Relaxed surfaces of Sn2Zn9Ni12Ge (Cm)

Miller indices refer to the conventional cell with roughly a = 8.5 Å, b = 5.5 Å, c = 12.6 Å, beta = 91.6°. A slab's termination, or an adsorbate's site, needn't be the most stable one. Unless it was free, the lattice is the bulk crystal's, which may come from another functional.

A (001) slab (1 Ge, 12 Ni, 2 Sn and 9 Zn atoms), relaxed in r2SCAN with the first 12 atoms held:
24
Lattice="5.067 0 0 2.0885 4.6166 0 0 0 24.7599" pbc="T T F"
Sn 1.106 0.713 5.588
Zn 4.707 3.037 5.976
Ni 3.653 0.736 6.106
Ni 2.176 3.024 6.106
Zn 2.591 1.671 8.067
Ni 5.159 1.742 8.093
Ni 3.714 3.982 8.093
Zn 6.249 4.032 8.067
Zn 0.571 0.368 10.095
Ni 3.108 0.363 10.106
Ni 1.612 2.682 10.106
Ge 4.146 2.675 10.115
Ni 4.581 1.372 12.09
Ni 3.138 3.608 12.09
Zn 2.024 1.306 12.196
Zn 5.683 3.667 12.195
Zn 0.02 0.013 14.117
Zn 3.546 2.288 14.135
Ni 6.06 2.316 14.237
Ni 4.608 4.566 14.237
Ni 4.129 1.019 16.112
Ni 2.63 3.342 16.112
Zn 1.596 1.029 16.287
Sn 5.169 3.335 16.66

A (001) slab with H added as an adsorbate (3 Ge, 1 H, 36 Ni, 6 Sn and 27 Zn atoms), relaxed in r2SCAN with the first 36 atoms held:
73
Lattice="7.1556 4.6166 0 -0.89 9.2332 0 0 0 24.7599" pbc="T T F"
Sn 1.106 0.713 5.588
Sn 3.194 5.33 5.588
Sn 5.283 9.947 5.588
Zn 4.707 3.037 5.976
Zn 1.729 7.654 5.976
Zn 6.796 7.654 5.976
Ni 2.176 3.024 6.106
Ni 0.674 5.353 6.106
Ni 5.741 5.353 6.106
Ni 4.265 7.641 6.106
Ni 2.763 9.97 6.106
Ni 6.353 12.258 6.106
Ni 0.092 1.742 8.093
Zn 2.591 1.671 8.067
Zn 1.182 4.032 8.067
Ni 3.714 3.982 8.093
Zn 6.249 4.032 8.067
Zn -0.388 6.288 8.067
Zn 4.679 6.288 8.067
Ni 2.181 6.359 8.093
Ni 0.736 8.599 8.093
Zn 3.27 8.648 8.067
Ni 5.803 8.599 8.093
Ni 4.269 10.976 8.093
Zn 0.571 0.368 10.095
Ni 1.612 2.682 10.106
Ge 4.146 2.675 10.115
Ni 0.129 4.979 10.106
Zn 2.659 4.985 10.095
Ni 5.196 4.979 10.106
Ge 1.168 7.292 10.115
Ni 3.7 7.299 10.106
Ge 6.235 7.292 10.115
Ni 2.218 9.596 10.106
Zn 4.748 9.601 10.095
Ni 5.789 11.915 10.106
Ni 3.139 3.605 12.093
Ni 1.6 5.991 12.093
Ni 6.671 5.991 12.098
Ni 0.166 8.215 12.097
Ni 5.23 8.225 12.098
Ni 3.685 10.615 12.097
Zn 2.022 1.305 12.192
Zn 0.618 3.668 12.186
Zn 4.11 5.921 12.183
Zn 2.708 8.288 12.181
Zn 6.2 10.538 12.192
Zn 4.799 12.901 12.181
Zn 2.083 4.613 14.115
Zn 5.602 6.884 14.145
Zn -0.88 9.22 14.112
Zn 4.17 9.248 14.112
Ni 0.962 2.306 14.233
Zn 3.504 2.291 14.164
Ni 4.588 4.549 14.21
Zn 0.553 6.865 14.164
Ni 3.057 6.922 14.21
Ni 1.609 9.161 14.216
Ni 6.674 9.159 14.233
Ni 5.142 11.54 14.216
Ni 6.176 5.548 16.107
Ni -0.395 7.915 16.117
Ni 4.622 7.957 16.107
Ni 3.18 10.228 16.117
Ni 2.532 3.354 16.184
Ni 1.12 5.541 16.184
Zn 3.702 5.658 16.245
Zn 1.547 1 16.271
Zn 5.726 10.231 16.271
Sn -0.029 3.25 16.618
Sn 2.119 7.931 16.645
Sn 4.231 12.511 16.645
H 2.242 4.715 17.066

A (001) slab with H added as an adsorbate (3 Ge, 1 H, 36 Ni, 6 Sn and 27 Zn atoms), relaxed in r2SCAN with the first 36 atoms held:
73
Lattice="7.1556 4.6166 0 -0.89 9.2332 0 0 0 24.7599" pbc="T T F"
Sn 0.099 3.333 5.612
Sn 5.166 3.333 5.612
Sn 2.187 7.95 5.612
Zn 1.59 1.026 5.984
Zn 3.678 5.642 5.984
Zn 5.767 10.259 5.984
Ni 2.626 3.337 6.149
Ni 1.144 5.634 6.149
Ni 6.211 5.634 6.149
Ni -0.352 7.953 6.149
Ni 4.715 7.953 6.149
Ni 3.233 10.251 6.149
Ni 0.996 2.311 8.039
Ni 4.605 4.572 8.039
Ni 3.085 6.928 8.039
Ni 1.626 9.188 8.039
Ni 6.693 9.188 8.039
Ni 5.173 11.544 8.039
Zn 0.016 0.01 8.139
Zn 3.546 2.288 8.127
Zn 2.104 4.627 8.139
Zn 0.568 6.904 8.127
Zn 5.635 6.904 8.127
Zn 4.193 9.243 8.139
Zn 2.034 1.313 10.099
Zn 0.62 3.669 10.074
Zn 5.687 3.669 10.074
Zn 4.123 5.929 10.099
Zn 2.709 8.286 10.074
Zn 6.211 10.546 10.099
Ni 3.138 3.619 10.16
Ni 1.612 5.984 10.16
Ni 6.679 5.984 10.16
Ni 0.159 8.236 10.16
Ni 5.226 8.236 10.16
Ni 3.701 10.6 10.16
Ni 1.611 2.673 12.146
Ni 0.121 4.983 12.146
Ge 4.144 2.676 12.168
Zn 2.66 4.985 12.165
Ni 5.189 4.976 12.152
Ge 1.167 7.289 12.168
Ni 3.694 7.293 12.152
Ge 6.234 7.291 12.157
Zn -0.321 9.598 12.16
Ni 2.207 9.611 12.153
Zn 4.745 9.601 12.16
Ni 5.798 11.899 12.153
Ni 0.092 1.732 14.158
Zn 2.583 1.7 14.219
Zn 1.175 4.027 14.181
Ni 3.706 3.996 14.184
Zn -0.365 6.269 14.219
Ni 2.189 6.346 14.184
Zn 4.689 6.294 14.192
Ni 0.732 8.611 14.167
Ni 5.793 8.603 14.158
Zn 3.253 8.657 14.181
Ni 4.279 10.968 14.167
Zn 5.36 13.246 14.181
Ni 5.76 5.309 16.144
Ni 4.233 7.676 16.144
Ni 2.123 3.069 16.226
Ni 0.693 5.285 16.226
Ni 2.733 9.964 16.158
Ni 6.336 12.233 16.158
Zn 4.676 3.022 16.284
Zn 1.703 7.632 16.284
Zn 6.701 7.593 16.262
Sn 3.251 5.366 16.629
Sn 0.211 9.92 16.664
Sn 5.257 9.954 16.664
H 1 3.914 17.09

A (001) slab with O added as an adsorbate (3 Ge, 36 Ni, 1 O, 6 Sn and 27 Zn atoms), relaxed in r2SCAN with the first 36 atoms held:
73
Lattice="7.1556 4.6166 0 -0.89 9.2332 0 0 0 24.7599" pbc="T T F"
Sn 1.106 0.713 5.588
Sn 3.194 5.33 5.588
Sn 5.283 9.947 5.588
Zn 4.707 3.037 5.976
Zn 1.729 7.654 5.976
Zn 6.796 7.654 5.976
Ni 2.176 3.024 6.106
Ni 0.674 5.353 6.106
Ni 5.741 5.353 6.106
Ni 4.265 7.641 6.106
Ni 2.763 9.97 6.106
Ni 6.353 12.258 6.106
Ni 0.092 1.742 8.093
Zn 2.591 1.671 8.067
Zn 1.182 4.032 8.067
Ni 3.714 3.982 8.093
Zn 6.249 4.032 8.067
Zn -0.388 6.288 8.067
Zn 4.679 6.288 8.067
Ni 2.181 6.359 8.093
Ni 0.736 8.599 8.093
Zn 3.27 8.648 8.067
Ni 5.803 8.599 8.093
Ni 4.269 10.976 8.093
Zn 0.571 0.368 10.095
Ni 1.612 2.682 10.106
Ge 4.146 2.675 10.115
Ni 0.129 4.979 10.106
Zn 2.659 4.985 10.095
Ni 5.196 4.979 10.106
Ge 1.168 7.292 10.115
Ni 3.7 7.299 10.106
Ge 6.235 7.292 10.115
Ni 2.218 9.596 10.106
Zn 4.748 9.601 10.095
Ni 5.789 11.915 10.106
Ni 3.149 3.625 12.096
Ni 1.622 5.992 12.096
Ni 6.678 5.998 12.097
Ni 0.18 8.215 12.091
Ni 5.238 8.229 12.097
Ni 3.69 10.628 12.091
Zn 2.031 1.314 12.188
Zn 0.628 3.674 12.199
Zn 5.692 3.677 12.183
Zn 4.126 5.931 12.187
Zn 2.718 8.287 12.183
Zn 6.212 10.542 12.188
Zn 2.101 4.625 14.14
Zn -0.85 9.219 14.085
Zn 4.181 9.275 14.085
Ni 0.98 2.299 14.24
Zn 3.512 2.32 14.161
Ni 4.608 4.584 14.231
Zn 0.582 6.86 14.161
Ni 3.098 6.926 14.231
Zn 5.623 6.897 14.156
Ni 1.633 9.176 14.207
Ni 6.676 9.178 14.24
Ni 5.165 11.556 14.207
Ni 6.217 5.486 16.092
Ni -0.391 7.908 16.092
Ni 4.582 8.019 16.092
Ni 3.175 10.235 16.092
Ni 2.478 3.313 16.215
Ni 1.062 5.509 16.215
Zn 0.654 10.224 16.271
Zn 5.716 10.231 16.271
Zn 3.824 5.736 16.378
Sn -0.101 3.204 16.609
Sn 2.095 7.942 16.615
Sn 4.231 12.486 16.615
O 2.417 4.828 17.317

A (001) slab with O added as an adsorbate (3 Ge, 36 Ni, 1 O, 6 Sn and 27 Zn atoms), relaxed in r2SCAN with the first 36 atoms held:
73
Lattice="7.1556 4.6166 0 -0.89 9.2332 0 0 0 24.7599" pbc="T T F"
Sn 0.099 3.333 5.612
Sn 5.166 3.333 5.612
Sn 2.187 7.95 5.612
Zn 1.59 1.026 5.984
Zn 3.678 5.642 5.984
Zn 5.767 10.259 5.984
Ni 2.626 3.337 6.149
Ni 1.144 5.634 6.149
Ni 6.211 5.634 6.149
Ni -0.352 7.953 6.149
Ni 4.715 7.953 6.149
Ni 3.233 10.251 6.149
Ni 0.996 2.311 8.039
Ni 4.605 4.572 8.039
Ni 3.085 6.928 8.039
Ni 1.626 9.188 8.039
Ni 6.693 9.188 8.039
Ni 5.173 11.544 8.039
Zn 0.016 0.01 8.139
Zn 3.546 2.288 8.127
Zn 2.104 4.627 8.139
Zn 0.568 6.904 8.127
Zn 5.635 6.904 8.127
Zn 4.193 9.243 8.139
Zn 2.034 1.313 10.099
Zn 0.62 3.669 10.074
Zn 5.687 3.669 10.074
Zn 4.123 5.929 10.099
Zn 2.709 8.286 10.074
Zn 6.211 10.546 10.099
Ni 3.138 3.619 10.16
Ni 1.612 5.984 10.16
Ni 6.679 5.984 10.16
Ni 0.159 8.236 10.16
Ni 5.226 8.236 10.16
Ni 3.701 10.6 10.16
Ni 1.608 2.685 12.147
Ni 0.13 4.975 12.147
Ni 2.21 9.629 12.146
Ni 5.815 11.895 12.146
Zn 0.578 0.375 12.162
Ge 4.151 2.687 12.165
Zn 2.667 4.99 12.177
Ni 5.199 4.986 12.154
Ge 1.18 7.291 12.165
Ni 3.708 7.298 12.154
Ge 6.24 7.295 12.157
Zn 4.756 9.605 12.162
Ni 0.088 1.742 14.174
Zn 2.586 1.728 14.218
Zn 1.187 4.035 14.199
Ni 3.738 4.003 14.195
Zn -0.339 6.261 14.218
Zn 4.703 6.304 14.209
Ni 2.21 6.372 14.195
Ni 0.744 8.62 14.158
Ni 5.8 8.596 14.174
Zn 3.256 8.679 14.153
Ni 4.292 10.975 14.158
Zn 5.381 13.239 14.153
Ni 5.85 5.278 16.129
Ni 4.242 7.771 16.129
Ni 2.781 9.998 16.128
Ni 6.387 12.263 16.128
Ni 2.237 3.148 16.248
Ni 0.811 5.357 16.248
Zn 1.756 7.672 16.281
Zn 3.845 12.287 16.281
Zn 6.637 7.551 16.37
Sn 0.287 9.937 16.638
Sn 5.303 10.015 16.638
Sn 3.377 5.448 16.66
O 0.878 3.835 17.344

A (001) slab with O added as an adsorbate (3 Ge, 36 Ni, 1 O, 6 Sn and 27 Zn atoms), relaxed in r2SCAN with the first 36 atoms held:
73
Lattice="7.1556 4.6166 0 -0.89 9.2332 0 0 0 24.7599" pbc="T T F"
Sn 1.106 0.713 5.588
Sn 3.194 5.33 5.588
Sn 5.283 9.947 5.588
Zn 4.707 3.037 5.976
Zn 1.729 7.654 5.976
Zn 6.796 7.654 5.976
Ni 2.176 3.024 6.106
Ni 0.674 5.353 6.106
Ni 5.741 5.353 6.106
Ni 4.265 7.641 6.106
Ni 2.763 9.97 6.106
Ni 6.353 12.258 6.106
Ni 0.092 1.742 8.093
Zn 2.591 1.671 8.067
Zn 1.182 4.032 8.067
Ni 3.714 3.982 8.093
Zn 6.249 4.032 8.067
Zn -0.388 6.288 8.067
Zn 4.679 6.288 8.067
Ni 2.181 6.359 8.093
Ni 0.736 8.599 8.093
Zn 3.27 8.648 8.067
Ni 5.803 8.599 8.093
Ni 4.269 10.976 8.093
Zn 0.571 0.368 10.095
Ni 1.612 2.682 10.106
Ge 4.146 2.675 10.115
Ni 0.129 4.979 10.106
Zn 2.659 4.985 10.095
Ni 5.196 4.979 10.106
Ge 1.168 7.292 10.115
Ni 3.7 7.299 10.106
Ge 6.235 7.292 10.115
Ni 2.218 9.596 10.106
Zn 4.748 9.601 10.095
Ni 5.789 11.915 10.106
Ni 3.148 3.611 12.091
Ni 1.611 5.991 12.071
Ni 6.675 5.989 12.096
Ni 0.153 8.228 12.086
Ni 5.226 8.211 12.091
Ni 3.69 10.609 12.083
Zn 2.022 1.306 12.207
Zn 0.62 3.663 12.195
Zn 5.689 3.669 12.197
Zn 4.12 5.923 12.2
Zn 2.694 8.291 12.201
Zn 6.203 10.532 12.187
Zn 0.038 0.029 14.135
Zn 2.12 4.659 14.089
Zn 0.586 6.904 14.106
Zn 4.202 9.255 14.089
Zn 2.668 11.522 14.132
Zn 5.667 6.889 14.161
Ni 3.106 6.95 14.233
Ni 6.69 9.183 14.228
Ni 5.191 11.545 14.232
Ni 1.022 2.342 14.266
Ni 4.637 4.576 14.257
Ni 1.619 9.193 14.276
Ni 2.59 3.372 16.062
Ni 1.129 5.651 16.098
Ni -0.383 7.857 16.078
Ni 4.694 7.97 16.081
Ni 3.21 10.189 16.094
Ni 6.109 5.512 16.174
Zn 3.635 5.626 16.28
Zn 5.715 10.236 16.3
Zn 0.753 10.24 16.367
Sn 4.203 12.479 16.639
Sn 0.082 3.416 16.694
Sn 2.175 7.911 16.676
O 0.14 1.52 17.502
